Relaxed structures: amorphous SiO2/HfO2 with an oxide layer of 75% Sm and 25% Dy

Each slab has the added oxide between SiO2 below and HfO2 above. Learned potentials melted, quenched and relaxed it. DFT then relaxed only its middle, for up to 12 steps.

A slab (Dy2Hf24O108Si24Sm6), relaxed in r2SCAN:
164
Lattice="10.5 0 0 0 10.5 0 0 0 29" pbc="T T F"
O 8.34 2.939 5.082
O 9.342 5.638 5.321
O 2.795 9.296 5.512
O 0.24 7.899 5.646
O 4.373 0.968 5.67
O 0.444 3.66 5.68
Si 9.357 4.074 5.768
O 2.63 5.498 5.787
O 7.881 7.636 6.043
O 5.598 9.187 6.092
O 5.832 3.13 6.21
Si 9.432 7.019 6.189
Si 4.148 9.952 6.218
O 2.979 3.093 6.287
Si 1.805 4.212 6.412
O 5.072 6.774 6.38
Si 1.552 8.604 6.385
Si 4.413 2.364 6.518
Si 7.42 2.819 6.49
Si 6.339 7.835 6.657
Si 3.541 6.37 6.835
O 8.438 3.956 7.166
O 2.469 7.542 7.249
O 0.802 9.751 7.248
O 7.462 1.465 7.423
O 9.897 6.681 7.729
O 3.784 10.035 7.81
O 1.189 4.68 7.869
O 4.423 2.023 8.107
O 3.766 5.393 8.11
O 6.7 7.83 8.234
Si 0.62 0.262 8.488
O 9.77 1.144 8.474
O 1.883 1.278 8.488
Si 3.447 0.871 8.671
Si 0.252 5.694 8.73
Si 8.202 1.289 8.878
O 7.58 10.327 9.247
Si 6.946 8.848 9.546
Si 3.011 5.244 9.573
O 1.61 6.28 9.588
O 2.751 3.708 9.775
O 9.915 4.968 9.897
O 0.654 9.952 9.94
O 7.972 2.362 10.042
O 3.705 0.614 10.212
O 5.502 9.133 10.28
O 7.954 8.133 10.539
O 3.723 5.853 11.004
Si 4.257 9.811 11.048
Si 0.488 0.009 11.488
O 9.637 0.919 11.469
Si 8.6 2.144 11.524
Si 10.147 4.811 11.542
O 3.138 8.77 11.451
Sm 2.678 2.819 11.731
O 6.325 5.824 11.85
Sm 1.633 7.212 11.787
O 9.224 3.543 12.026
O 1.187 4.58 11.984
O 1.655 0.88 12.091
Si 4.889 5.211 12.111
O 4.67 3.646 12.151
O 9.77 6.247 12.178
O 4.779 0.243 12.304
O 7.452 1.592 12.525
Sm 7.79 7.277 12.479
O 0.28 9.208 12.511
O 7.208 9.368 13.529
Si 7.25 0.467 13.644
Si 4.343 0.628 13.784
O 4.601 5.704 13.761
O 1.556 7.29 14.021
O 3.387 1.885 14.173
O 5.827 0.969 14.42
O 3.683 9.746 14.369
Hf 0.742 9.121 14.524
O 6.854 4.22 14.84
O 8.247 0.681 14.926
Si 5.902 5.528 14.866
O 6.76 6.912 14.943
O 0.972 0.56 15.257
Sm 2.622 6.024 15.519
O 9.64 8.519 15.473
O 1.585 3.937 15.722
Hf 2.183 1.97 15.822
Dy 7.364 9.031 15.785
Sm 7.153 2.329 15.948
Si 3.525 9.389 15.944
O 2.163 8.529 16.106
O 4.904 5.188 16.179
O 4.75 8.393 16.378
O 3.488 0.416 16.598
O 6.315 0.296 17.012
Dy 10.484 4.324 17.434
O 1.117 6.127 17.424
O 1.039 2.267 17.668
O 8.832 2.449 17.735
O 3.575 2.69 17.741
Sm 10.323 7.932 17.651
O 8.927 6.009 17.781
O 8.832 9.857 17.818
O 3.492 6.163 17.904
O 1.028 9.874 17.955
O 6.151 2.97 18.13
Hf 4.704 4.444 18.052
Hf 4.858 0.946 18.176
Hf 10.255 0.838 18.291
Hf 4.828 7.675 18.293
O 6.761 8.161 18.469
O 4.095 9.561 18.587
O 5.93 5.805 18.89
Hf 7.66 2.53 19.437
O 1.049 4.335 19.39
Hf 2.125 6.116 19.426
Hf 7.825 6.232 19.355
Hf 7.644 9.699 19.418
Hf 2.223 2.626 19.456
Hf 2.266 9.648 19.526
O 6.393 0.803 19.626
O 1.194 7.872 19.566
O 1.058 0.944 19.872
O 8.927 0.916 19.92
O 3.598 1.064 19.921
O 3.619 4.333 19.867
O 8.493 4.341 19.902
O 8.831 7.951 19.933
O 3.688 7.663 20
O 2.419 2.634 21.594
O 7.67 2.633 21.584
O 2.42 6.133 21.595
O 7.671 6.133 21.584
O 2.419 9.635 21.595
O 7.67 9.634 21.584
O 4.944 2.629 21.789
O 10.197 2.63 21.784
O 4.945 6.128 21.787
O 10.198 6.131 21.782
O 4.944 9.629 21.789
O 10.196 9.629 21.785
Hf 3.831 0.88 22.081
Hf 9.084 0.879 22.069
Hf 3.831 4.379 22.081
Hf 9.084 4.38 22.069
Hf 3.833 7.879 22.079
Hf 9.084 7.879 22.069
Hf 1.166 2.629 23.177
Hf 6.421 2.628 23.171
Hf 1.166 6.129 23.176
Hf 6.42 6.128 23.17
Hf 1.167 9.628 23.177
Hf 6.421 9.628 23.171
O 7.714 0.882 23.541
O 7.713 4.381 23.539
O 7.713 7.88 23.538
O 0.02 0.879 23.597
O 2.461 0.882 23.553
O 5.274 0.878 23.602
O 0.019 4.38 23.598
O 2.461 4.379 23.552
O 5.273 4.379 23.602
O 0.019 7.878 23.599
O 2.461 7.881 23.551
O 5.273 7.878 23.602

A slab (Dy2Hf24O108Si24Sm6), relaxed in r2SCAN:
164
Lattice="10.5 0 0 0 10.5 0 0 0 29" pbc="T T F"
O 6.88 1.986 5.101
O 9.453 3.037 5.091
O 0.9 5.006 5.195
O 8.8 5.603 5.316
O 7.811 8.13 5.336
O 8.746 0.333 5.474
O 3.539 5.602 5.492
O 6.226 5.941 5.595
Si 8.409 1.913 5.677
Si 9.922 4.499 5.711
O 1.839 7.519 5.705
O 4.389 0.881 5.754
O 4.967 3.49 5.8
Si 7.684 6.596 5.938
Si 5.539 1.998 6.024
Si 2.026 5.938 5.958
O 10.185 8.838 6.024
O 2.057 10.131 6.006
Si 4.941 5.082 6.111
Si 8.664 9.329 6.085
Si 1.22 8.806 6.448
Si 3.386 0.126 6.795
O 8.416 2.32 7.248
O 10.035 4.465 7.34
O 3.985 9.291 7.481
O 5.978 1.661 7.57
O 1.813 5.718 7.559
O 7.998 6.759 7.552
O 8.048 9.364 7.605
O 4.933 5.23 7.714
O 3.024 1.074 8.039
O 1.68 3.224 8.137
O 1.264 8.725 8.069
Si 0.859 4.606 8.254
O 5.887 7.891 8.263
Si 7.259 2.281 8.364
Si 7.469 8.053 8.404
Si 4.512 8.521 8.782
Si 2.802 2.396 8.919
O 6.778 3.71 8.943
Si 5.291 4.364 9.029
O 10.242 0.199 9.069
O 4.186 3.178 9.187
O 3.586 7.29 9.28
Si 0.673 9.388 9.428
O 7.775 1.317 9.542
O 0.375 4.413 9.798
O 7.686 8.072 9.998
O 10.204 8.234 10.004
Si 9.183 0.824 10.145
O 4.754 9.426 10.144
O 5.269 5.415 10.25
O 2.002 2.181 10.323
Si 4.02 6.402 10.577
Si 0.665 3.045 10.678
O 1.609 9.844 10.684
O 9.872 2.113 10.84
O 2.805 5.366 10.832
Si 8.909 8.538 10.926
O 8.864 10.148 11.23
O 0.601 6.277 11.785
O 4.381 7.425 11.778
Si 4.746 9.055 11.771
Si 1.755 5.204 12.041
O 1.01 3.708 12.119
O 9.061 7.725 12.298
Si 1.819 9.899 12.331
O 3.455 9.808 12.515
O 6.019 9.461 12.631
Si 0.039 7.326 12.88
O 1.186 8.491 12.924
O 1.333 0.587 13.304
O 2.504 5.174 13.429
O 3.667 2.333 14.25
Sm 1.684 2.93 14.332
O 0.097 6.493 14.263
Sm 7.3 9.925 14.513
O 9.334 9.066 14.556
O 4.161 8.317 15.03
Sm 3.699 0.144 15.092
Sm 2.422 6.692 15.063
O 5.126 5.438 15.268
O 8.593 1.011 15.556
O 5.646 1.09 15.688
Dy 4.648 3.391 15.835
Dy 10.472 10.467 15.755
O 1.819 1.271 16.006
O 2.328 4.554 15.982
Sm 9.568 7.435 15.995
O 7.13 8.017 15.972
Hf 5.309 7.131 16.087
O 1.257 8.461 16.065
O 3.514 6.925 17.339
Sm 7.338 1.417 17.38
O 9.022 9.376 17.482
O 3.4 10.105 17.616
O 3.45 2.953 17.713
O 6.008 3.391 17.689
O 8.631 3.374 17.753
O 0.847 6.465 17.762
O 0.851 3.043 17.933
O 8.592 6.468 17.859
O 6.21 9.883 17.918
O 0.862 10.191 17.941
Hf 2.032 4.696 17.99
O 6.07 6.564 17.971
Hf 2.077 8.436 17.997
Hf 2.111 1.342 18.137
Hf 7.401 8.301 18.263
Hf 7.425 4.822 18.387
O 8.859 1.192 19.2
O 3.551 4.92 19.326
Hf 4.763 10.115 19.326
Hf 4.765 3.015 19.361
Hf 9.898 2.992 19.359
Hf 10.027 6.507 19.424
Hf 4.612 6.649 19.424
Hf 9.925 10.015 19.37
O 3.539 8.352 19.518
O 3.542 1.29 19.596
O 6.028 1.393 19.738
O 0.851 8.254 19.716
O 0.823 4.827 19.797
O 8.794 4.811 19.829
O 8.783 8.275 19.754
O 0.82 1.332 19.85
O 6.045 4.772 19.888
O 6.056 8.277 19.878
O 4.918 3.058 21.496
O 10.167 3.053 21.488
O 4.918 6.558 21.495
O 10.166 6.557 21.488
O 4.919 10.061 21.496
O 10.168 10.058 21.492
O 2.198 3.059 21.683
O 7.447 3.06 21.69
O 2.197 6.558 21.688
O 7.447 6.561 21.695
O 2.199 10.057 21.687
O 7.448 10.062 21.69
Hf 1.083 1.307 21.969
Hf 6.332 1.311 21.979
Hf 1.085 4.806 21.97
Hf 6.335 4.81 21.98
Hf 1.085 8.308 21.971
Hf 6.336 8.312 21.978
Hf 3.669 3.058 23.079
Hf 8.923 3.058 23.077
Hf 3.671 6.557 23.08
Hf 8.925 6.558 23.079
Hf 3.671 10.057 23.079
Hf 8.922 10.06 23.079
O 10.22 1.309 23.448
O 10.221 4.806 23.445
O 10.221 8.303 23.448
O 2.526 1.31 23.495
O 4.968 1.308 23.456
O 7.777 1.311 23.504
O 2.526 4.808 23.5
O 4.969 4.809 23.454
O 7.779 4.809 23.506
O 2.526 8.309 23.501
O 4.969 8.307 23.451
O 7.779 8.314 23.505

A slab (Dy2Hf24O108Si24Sm6), relaxed in r2SCAN:
164
Lattice="10.5 0 0 0 10.5 0 0 0 30" pbc="T T F"
O 8.882 0.385 5.337
O 0.942 1.291 5.43
O 6.196 0.616 5.649
O 3.593 0.827 5.564
O 0.524 9.231 5.559
O 0.556 6.672 5.791
Si 10.387 0.167 5.917
O 7.774 2.646 6.13
O 2.601 3.229 6.072
Si 7.65 1.052 6.182
Si 2.325 1.642 6.173
O 9.667 4.363 6.288
O 2.803 8.039 6.296
Si 1.197 8.036 6.412
Si 4.857 0.524 6.547
O 5.389 7.23 6.479
O 7.023 5.058 6.552
Si 8.195 3.984 6.909
O 4.294 5.002 6.883
Si 0.125 5.529 6.857
Si 5.708 5.776 7.14
Si 4.173 8.086 7.156
O 4.696 9.592 7.249
Si 2.924 4.26 7.287
O 10.269 0.291 7.527
O 1.544 5.079 7.517
O 7.701 0.554 7.734
O 2.305 1.253 7.776
O 4.858 1.587 7.805
O 9.619 6.216 7.951
O 0.794 8.129 8.009
O 8.791 8.791 8.431
Si 8.999 10.402 8.437
O 8.339 3.732 8.505
O 3.883 7.493 8.65
Si 3.509 1.893 8.682
O 3.242 3.494 8.692
O 5.988 5.991 8.728
Si 9.894 7.629 8.688
Si 5.19 7.087 9.625
O 0.302 4.268 9.791
O 9.221 0.237 9.949
Si 9.232 4.016 9.855
O 5.857 8.498 10.111
O 3.281 1.274 10.156
O 10.078 7.412 10.277
O 1.554 9.438 10.63
O 9.148 2.674 10.82
O 8.592 5.242 10.754
O 4.594 6.21 10.834
Si 2.335 0.262 11.121
O 6.05 0.731 11.051
Si 9.797 1.196 11.063
O 0.904 1.425 11.073
Sm 2.026 7.371 11.116
Si 5.496 9.676 11.244
O 3.874 9.677 11.424
O 5.253 3.381 11.477
Si 9.402 6.461 11.502
Si 4.551 4.838 11.816
Sm 0.989 3.85 11.915
O 2.966 4.735 11.886
Si 5.915 2 12.139
O 0.345 6.007 12.13
O 9.158 0.577 12.446
O 8.472 7.199 12.55
O 5.986 9.136 12.691
O 2.309 0.495 12.791
O 7.357 2.493 12.766
O 5.323 5.45 13.111
O 2.773 7.706 13.194
O 5.109 1.384 13.4
Si 8.653 1.776 13.466
O 10.086 2.571 13.598
Sm 4.01 9.753 13.884
Sm 7.312 8.121 14.184
Hf 1.447 1.584 14.269
O 2.004 3.394 14.344
Si 2.518 7.08 14.648
Si 5.18 5.35 14.723
O 8.093 1.237 14.887
O 1.141 6.344 14.995
O 3.623 5.897 15.066
O 3.185 0.908 15.289
O 5.34 3.87 15.263
O 6.142 6.477 15.392
Dy 5.791 1.764 15.49
O 9.162 8.558 15.451
O 5.79 9.728 15.538
O 2.802 8.349 15.639
O 0.711 0.895 15.944
Sm 2.111 4.485 16.282
Dy 9.951 6.711 16.342
Sm 9.248 0.031 16.48
O 10.414 4.537 16.688
O 7.911 5.276 17.022
Hf 2.585 0.899 17.21
O 4.432 1.987 17.283
O 7.081 0.648 17.465
Hf 5.891 9.487 17.521
O 7.391 8.083 17.584
O 1.764 2.696 17.678
Hf 6.264 6.193 17.689
O 1.555 6.586 17.691
O 4.781 7.595 17.722
Hf 2.904 8.207 17.717
O 3.949 9.961 17.806
O 1.394 9.752 17.927
Hf 9.205 4.315 18.15
O 5.115 4.659 18.083
O 9.021 2.36 18.227
O 9.548 6.536 18.565
O 9.233 9.873 18.813
Hf 4.539 3.017 18.931
Hf 7.958 1.062 19.306
Hf 8.311 8.038 19.45
O 2.899 1.35 19.534
Hf 1.268 2.763 19.648
O 2.892 4.241 19.604
Hf 0.878 6.441 19.635
O 6.42 2.438 19.686
O 0.153 4.483 19.659
O 6.856 6.505 19.672
O 2.399 8.021 19.71
O 6.755 9.717 19.707
Hf 0.682 9.819 19.807
O 0.107 1.183 20.083
O 10.315 8.059 20.3
O 4.388 6.324 21.005
O 4.379 9.773 21.012
O 4.402 2.813 21.076
O 7.852 1.016 21.391
O 7.826 8.087 21.449
O 7.771 4.481 21.456
O 1.887 6.207 21.495
Hf 3.458 8.045 21.544
O 1.912 9.863 21.514
Hf 3.465 1.007 21.557
O 1.975 2.799 21.577
Hf 3.456 4.603 21.582
Hf 6.339 2.791 21.802
Hf 6.338 6.294 21.802
Hf 6.339 9.792 21.805
O 5.448 1.042 22.427
O 5.45 4.542 22.42
O 5.448 8.042 22.428
O 9.924 2.782 22.458
O 9.923 6.287 22.461
O 9.923 9.786 22.47
Hf 8.86 1.04 23.174
Hf 8.862 4.54 23.162
Hf 8.861 8.04 23.17
O 2.501 1.038 23.348
O 2.503 4.542 23.346
Hf 1.174 2.787 23.395
Hf 1.175 6.288 23.397
O 2.505 8.04 23.358
Hf 1.175 9.786 23.4
O 7.646 2.789 23.521
O 7.644 6.284 23.517
O 7.644 9.786 23.527
O 0.135 1.04 24.244
O 0.136 4.535 24.234
O 0.134 8.034 24.242

A slab (Dy2Hf24O108Si24Sm6), relaxed in r2SCAN:
164
Lattice="10.5 0 0 0 10.5 0 0 0 29" pbc="T T F"
O 8.595 2.858 5.096
O 0.786 3.398 5.272
O 10.207 0.818 5.36
O 5.875 2.416 5.417
O 2.65 5.409 5.434
O 3.262 2.797 5.571
O 3.583 8.041 5.644
O 1.741 9.798 5.636
Si 10.053 2.413 5.698
O 4.184 0.282 5.856
Si 7.246 3.088 5.997
Si 2.167 3.931 5.975
Si 4.482 1.883 6.101
O 9.866 8.601 6.054
O 5.073 6.066 6.208
Si 3.532 6.531 6.248
O 7.477 7.368 6.246
Si 3.209 9.513 6.232
Si 0.245 10.005 6.17
O 7.181 4.684 6.279
Si 6.567 6.095 6.783
Si 8.673 8.107 7.078
O 10.048 2.59 7.308
O 7.49 2.323 7.406
O 2.063 4.099 7.61
O 4.572 2.184 7.69
O 2.935 6.519 7.769
O 3.147 9.309 7.834
O 0.291 10.341 7.76
O 8.343 9.506 7.873
Si 8.811 2.454 8.328
O 8.938 7.068 8.347
O 6.499 6.269 8.404
Si 2.335 5.307 8.68
Si 9.527 10.202 8.77
O 2.605 1.233 9.093
O 8.975 1.147 9.232
Si 4.202 1.666 9.152
O 8.849 3.778 9.184
Si 3.049 10.133 9.201
Si 7.704 6.761 9.396
O 1.026 5.76 9.499
O 4.619 0.126 9.608
O 3.417 4.754 9.777
O 2.199 9.264 10.23
O 9.826 9.456 10.166
O 4.797 2.637 10.322
O 7.637 8.059 10.375
O 7.857 5.607 10.486
Si 8.622 4.234 10.701
Si 4.306 4.114 10.935
Si 0.504 5.859 11.052
O 10.029 7.136 11.236
Si 9.035 8.433 11.183
O 10.077 4.507 11.384
O 7.781 3.114 11.479
O 5.468 5.081 11.461
Si 2.583 9.228 11.812
O 3.824 8.19 11.883
O 1.702 5.715 12.077
O 3.013 0.213 12.269
O 3.671 3.471 12.316
O 9.849 1.653 12.365
Dy 4.881 1.212 12.634
O 8.742 9.065 12.637
Si 8.343 2.168 12.691
O 1.401 8.696 12.779
O 7.155 1.076 12.9
Si 6.129 5.618 12.885
O 5.961 7.227 12.979
Si 4.727 8.217 13.228
O 7.619 5.355 13.257
O 5.381 9.693 13.405
Sm 0.298 0.037 13.543
Sm 0.511 3.601 13.709
Si 3.88 3.916 13.922
O 8.631 3.06 14.023
O 5.142 4.93 14.034
Dy 1.669 6.759 14.004
O 1.599 1.683 14.35
O 10.395 5.684 14.286
Hf 7.385 9.755 14.255
O 2.585 4.654 14.445
O 3.794 7.731 14.447
O 4.273 2.426 14.513
O 9.129 10.468 14.956
Sm 8.529 5.204 15.281
O 6.552 0.647 15.54
O 6.811 8.622 15.783
Hf 2.845 1.518 15.909
O 10.266 3.415 15.979
Sm 8.489 1.893 16.053
O 1.726 6.85 16.301
O 7.32 3.805 16.466
Sm 3.971 6.943 16.549
O 1.664 0.039 16.561
O 2.338 3.082 16.797
Hf 6.206 10.04 17.219
O 4.374 1.204 17.563
O 4.644 8.774 17.647
O 4.547 5.124 17.746
Sm 5.801 3.179 17.827
Hf 0.629 3.35 17.82
O 9.831 5.233 17.778
O 9.876 1.543 17.891
O 7.206 1.309 18.063
Hf 0.828 6.662 18.063
O 10.394 8.521 18.107
Hf 0.761 10.451 18.318
O 7.493 9.35 18.527
O 1.7 4.837 18.795
O 2.687 7.124 18.75
O 1.66 1.787 18.942
O 7.69 6.723 19.267
Hf 3.564 5.199 19.448
O 2.384 9.929 19.379
Hf 3.504 1.319 19.456
Hf 8.603 1.727 19.495
O 7.449 3.491 19.46
Hf 8.697 5.095 19.508
Hf 8.824 8.369 19.483
Hf 3.916 8.574 19.516
O 4.364 3.236 19.821
O 9.982 3.282 19.87
O 10.192 6.704 20.001
O 4.879 10.336 20.005
O 9.795 10.372 19.955
O 4.771 6.78 20.059
O 3.567 1.534 21.625
O 8.818 1.54 21.619
O 3.564 5.037 21.623
O 8.812 5.039 21.62
O 3.566 8.538 21.626
O 8.816 8.531 21.623
O 0.843 1.533 21.821
O 6.095 1.534 21.812
O 0.841 5.034 21.826
O 6.091 5.034 21.813
O 0.843 8.528 21.824
O 6.093 8.535 21.814
Hf 4.977 3.283 22.104
Hf 10.229 3.283 22.107
Hf 4.977 6.784 22.103
Hf 10.227 6.781 22.113
Hf 4.977 10.284 22.107
Hf 10.23 10.281 22.106
Hf 2.314 1.531 23.211
Hf 7.564 1.534 23.203
Hf 2.315 5.032 23.212
Hf 7.561 5.033 23.204
Hf 2.315 8.53 23.213
Hf 7.562 8.533 23.205
O 1.166 3.282 23.637
O 3.608 3.283 23.577
O 6.414 3.284 23.63
O 8.855 3.286 23.576
O 1.168 6.781 23.643
O 3.611 6.784 23.579
O 6.415 6.784 23.628
O 8.856 6.783 23.584
O 1.166 10.28 23.636
O 3.608 10.286 23.582
O 6.416 10.284 23.631
O 8.856 10.287 23.573

A slab (Dy2Hf24O108Si24Sm6), relaxed in r2SCAN:
164
Lattice="10.5 0 0 0 10.5 0 0 0 29" pbc="T T F"
O 2.804 2.815 5.117
O 8.186 3.61 5.098
O 4.209 0.537 5.328
O 5.684 2.677 5.264
O 0.268 4.088 5.438
O 9.304 6.249 5.354
O 7.726 0.898 5.482
O 0.856 7.983 5.539
Si 4.201 2.12 5.69
Si 7.235 2.443 5.772
Si 9.264 4.665 5.771
O 3.549 8.567 5.848
O 8.827 8.846 5.781
O 6.186 9.282 5.76
Si 1.425 3.113 6.008
Si 9.853 7.605 6.091
Si 4.667 9.713 6.148
Si 7.643 9.903 6.173
O 0.707 1.694 6.402
Si 2.077 8.446 6.523
O 1.689 9.894 7.128
O 4.124 2.274 7.295
O 8.797 4.752 7.326
O 7.365 2.613 7.395
O 1.978 3.761 7.394
Si 0.971 0.713 7.685
O 10.065 7.369 7.717
O 4.688 10.034 7.737
O 2.145 7.383 7.756
O 7.71 10.076 7.784
Si 2.926 2.761 8.262
Si 7.881 3.848 8.312
O 10.11 0.345 8.448
O 1.993 1.491 8.692
Si 0.854 7.152 8.72
O 6.501 4.417 9.013
Si 8.739 10.195 9.026
O 3.767 3.733 9.285
Si 4.818 9.988 9.322
O 8.86 3.203 9.447
O 0.546 5.799 9.559
O 5.803 8.747 9.654
O 8.984 8.781 9.749
Si 5.085 4.559 9.831
O 4.886 6.212 9.843
O 1.146 8.329 9.799
O 5.482 0.861 9.917
O 3.384 9.753 9.994
O 8.069 0.592 10.2
Si 5.789 7.409 10.557
Si 1.999 9.345 10.707
O 7.354 7.049 10.822
Si 6.737 1.117 10.94
Si 8.707 3.16 11.083
Si 8.666 8.009 11.144
O 1.156 0.072 11.22
O 7.068 2.739 11.198
Si 0.069 5.646 11.152
O 4.936 4.273 11.423
O 9.319 4.62 11.439
O 9.908 7.071 11.557
O 1.376 5.282 11.981
O 5.097 7.693 11.967
O 2.417 8.474 12.05
O 9.298 2.17 12.217
Sm 3.439 5.952 12.271
O 6.283 0.655 12.417
O 8.415 9.026 12.363
Sm 10.492 0.375 13.015
Sm 5.361 2.892 13.144
Sm 6.4 8.958 13.461
Si 2.831 8.79 13.593
O 4.223 9.591 13.878
O 7.123 4.005 14.02
O 3.81 4.469 13.991
O 2.934 7.275 14.141
O 6.006 6.608 14.248
O 0.457 2.376 14.338
O 1.864 9.842 14.41
O 8.835 0.493 14.547
Dy 8.876 2.644 14.636
O 4.083 1.745 14.685
Si 6.913 5.413 14.845
Dy 2.326 3.117 15.051
O 8.451 5.926 15.147
Hf 3.561 0.081 15.644
Sm 4.082 6.214 15.709
O 6.604 9.495 15.759
O 9.287 8.405 16.037
O 6.142 5.006 16.218
O 2.171 4.939 16.321
Hf 8.413 10.236 16.289
Si 8.686 6.969 16.391
O 2.182 1.335 16.514
O 7.67 1.748 16.526
O 4.061 8.746 16.469
O 7.22 7.212 17.107
O 9.619 6.128 17.451
Hf 5.776 8.745 17.518
O 4.967 0.44 17.667
O 9.925 0.242 17.756
Hf 1.034 5.128 17.895
O 4.824 6.788 17.891
O 0.201 3.22 18.005
O 5.142 3.472 17.972
Hf 6.521 1.995 18.125
Hf 1.213 1.158 18.239
Hf 6.414 5.46 18.286
O 7.473 9.865 18.306
O 7.698 3.834 18.42
O 1.14 6.986 18.686
O 2.235 10.001 18.805
O 2.62 4.902 19.107
O 2.719 1.979 19.344
O 7.719 6.435 19.434
Hf 3.954 0.207 19.468
Hf 9.28 3.281 19.494
Hf 9.589 6.918 19.481
Sm 3.236 7.156 19.454
Hf 8.981 10.466 19.523
O 7.913 1.694 19.615
Hf 3.983 3.545 19.571
O 4.929 8.901 19.666
O 10.435 1.556 20.007
O 5.247 1.773 20.022
O 10.302 5.069 19.982
O 5.228 5.175 20.03
O 10.031 8.791 20.034
O 3.961 3.467 21.659
O 9.212 3.475 21.662
O 3.966 6.973 21.658
O 9.214 6.972 21.663
O 3.964 10.479 21.662
O 9.216 10.472 21.663
O 1.239 3.473 21.858
O 6.49 3.471 21.856
O 1.242 6.971 21.852
O 6.492 6.973 21.859
O 1.242 10.472 21.86
O 6.494 10.473 21.853
Hf 0.127 1.722 22.146
Hf 5.375 1.721 22.146
Hf 0.126 5.222 22.147
Hf 5.379 5.222 22.142
Hf 0.128 8.721 22.147
Hf 5.38 8.724 22.144
Hf 2.713 3.471 23.245
Hf 7.96 3.471 23.246
Hf 2.714 6.97 23.241
Hf 7.964 6.971 23.249
Hf 2.714 10.472 23.248
Hf 7.963 10.472 23.246
O 4.006 1.723 23.622
O 9.255 1.724 23.617
O 4.008 5.221 23.612
O 9.257 5.224 23.622
O 4.008 8.724 23.614
O 9.258 8.722 23.619
O 1.565 1.723 23.674
O 6.814 1.721 23.672
O 1.567 5.224 23.672
O 6.816 5.222 23.671
O 1.567 8.719 23.672
O 6.817 8.725 23.674

A slab (Dy2Hf24O108Si24Sm6), relaxed in r2SCAN:
164
Lattice="10.5 0 0 0 10.5 0 0 0 29" pbc="T T F"
O 7.322 1.73 5.111
O 6.641 9.567 5.19
O 9.236 10.458 5.219
O 0.609 8.67 5.335
O 7.77 4.581 5.428
O 7.495 7.1 5.376
O 1.306 0.767 5.579
O 10.034 6.24 5.642
Si 7.697 0.242 5.663
O 2.22 6.694 5.836
O 4.83 7.526 5.778
Si 6.352 8.117 5.922
Si 0.179 10.134 5.874
O 3.028 2.708 6.049
Si 7.357 3.101 6.017
Si 8.454 5.959 6.018
O 4.219 4.967 6.138
Si 0.727 7.261 6.136
Si 3.73 6.478 6.402
O 5.844 3.1 6.634
Si 1.938 1.7 6.751
Si 4.263 3.494 6.805
O 8.655 2.882 6.946
O 7.672 0.173 7.297
O 6.643 8.289 7.505
O 0.143 10.117 7.504
O 0.671 2.4 7.552
O 8.443 6.073 7.652
O 0.541 7.594 7.737
O 2.887 0.908 7.837
O 3.634 6.554 8
Si 9.725 2.888 8.133
Si 7.491 9.409 8.306
O 3.903 3.24 8.398
Si 0.024 8.908 8.585
O 10.012 4.357 8.768
O 8.904 8.854 8.866
Si 3.328 1.811 9.114
Si 9.066 5.643 9.081
O 9.29 1.949 9.336
Si 4.095 6.821 9.544
O 6.583 9.917 9.53
O 4.41 8.43 9.773
O 0.888 9.342 9.856
O 4.325 0.757 9.981
O 7.851 5.145 9.997
O 5.392 5.887 9.959
O 9.913 6.692 9.997
O 2.168 2.121 10.228
O 6.162 3.132 10.243
Si 5.141 9.813 10.224
Si 6.388 4.769 10.539
O 2.922 6.333 10.502
Dy 10.362 2.403 11.017
Si 0.809 9.656 11.445
Si 10.307 6.708 11.603
O 10.243 0.323 11.831
Si 6.717 2.786 11.778
O 0.917 5.55 11.81
O 5.478 9.756 11.818
O 8.145 2.126 11.997
Si 2.577 5.646 11.973
O 3.124 4.134 12.113
O 0.436 8.186 12.097
O 2.216 10.103 12.098
Sm 3.316 1.934 12.236
O 6.547 4.404 12.164
O 9.015 6.486 12.49
O 5.649 1.783 12.575
O 3.019 6.761 13.06
Si 5.65 0.172 13.156
O 10.214 2.858 13.242
Dy 9.062 0.966 13.757
O 4.253 0.085 13.928
Sm 2.643 8.722 13.857
O 7.009 10.405 13.992
O 2.062 2.19 14.099
Si 0.831 3.295 14.29
O 1.334 4.778 14.391
Sm 8.401 7.053 14.459
O 6.307 6.703 14.839
O 0.297 10.491 14.904
O 0.94 7.666 15.351
Hf 1.789 1.198 15.848
O 0.37 2.814 15.827
O 8.374 1.583 15.867
O 8.842 8.894 15.897
O 9.166 5.618 15.969
O 2.423 9.799 16.084
Si 5.607 6.994 16.228
Sm 0.978 5.652 16.293
O 5.346 8.614 16.373
Hf 0.276 9.11 16.439
O 4.203 6.161 16.533
Sm 7.123 10.186 16.457
O 3.368 1.994 16.708
Hf 9.294 2.332 17.403
O 6.686 6.598 17.488
O 0.401 0.845 17.575
Hf 8.636 5.715 17.877
Sm 3.8 9.441 17.889
O 5.482 0.623 18.013
O 10.393 4.25 17.972
O 10.03 7.277 17.957
O 5.244 3.972 18.141
O 7.957 3.775 18.209
Hf 4.152 2.233 18.448
Hf 3.944 5.581 18.432
O 1.552 9.017 18.379
O 8.24 1.086 18.598
O 1.971 6.071 18.637
O 7.327 9.079 18.741
O 4.418 7.499 18.797
O 2.868 3.736 19.072
O 2.903 0.777 19.249
Hf 0.996 0.412 19.519
Hf 0.72 7.539 19.517
Hf 6.307 7.564 19.547
Hf 6.687 0.331 19.637
Hf 1.009 4.136 19.623
Hf 6.574 4.134 19.657
O 7.664 5.936 19.715
O 0.21 2.278 20.023
O 5.628 2.246 20.102
O 5.169 5.598 20.144
O 10.444 5.753 20.221
O 10.418 9.311 20.217
O 5.325 9.355 20.219
O 1.24 0.516 21.8
O 6.489 0.517 21.789
O 1.239 4.014 21.796
O 6.487 4.019 21.79
O 1.241 7.52 21.795
O 6.489 7.516 21.788
O 3.962 0.52 21.982
O 9.214 0.517 21.989
O 3.958 4.017 21.981
O 9.213 4.019 21.989
O 3.963 7.518 21.989
O 9.211 7.521 21.984
Hf 5.078 2.269 22.269
Hf 10.33 2.268 22.281
Hf 5.075 5.767 22.271
Hf 10.326 5.771 22.275
Hf 5.078 9.269 22.269
Hf 10.33 9.268 22.28
Hf 2.496 0.517 23.381
Hf 7.742 0.516 23.375
Hf 2.492 4.016 23.379
Hf 7.739 4.017 23.376
Hf 2.492 7.517 23.38
Hf 7.739 7.517 23.374
O 6.446 2.27 23.742
O 1.194 5.772 23.747
O 6.442 5.768 23.746
O 6.446 9.269 23.743
O 1.197 2.269 23.757
O 3.641 2.268 23.798
O 8.887 2.267 23.802
O 3.636 5.764 23.8
O 8.884 5.77 23.799
O 1.2 9.267 23.755
O 3.642 9.271 23.799
O 8.888 9.265 23.802
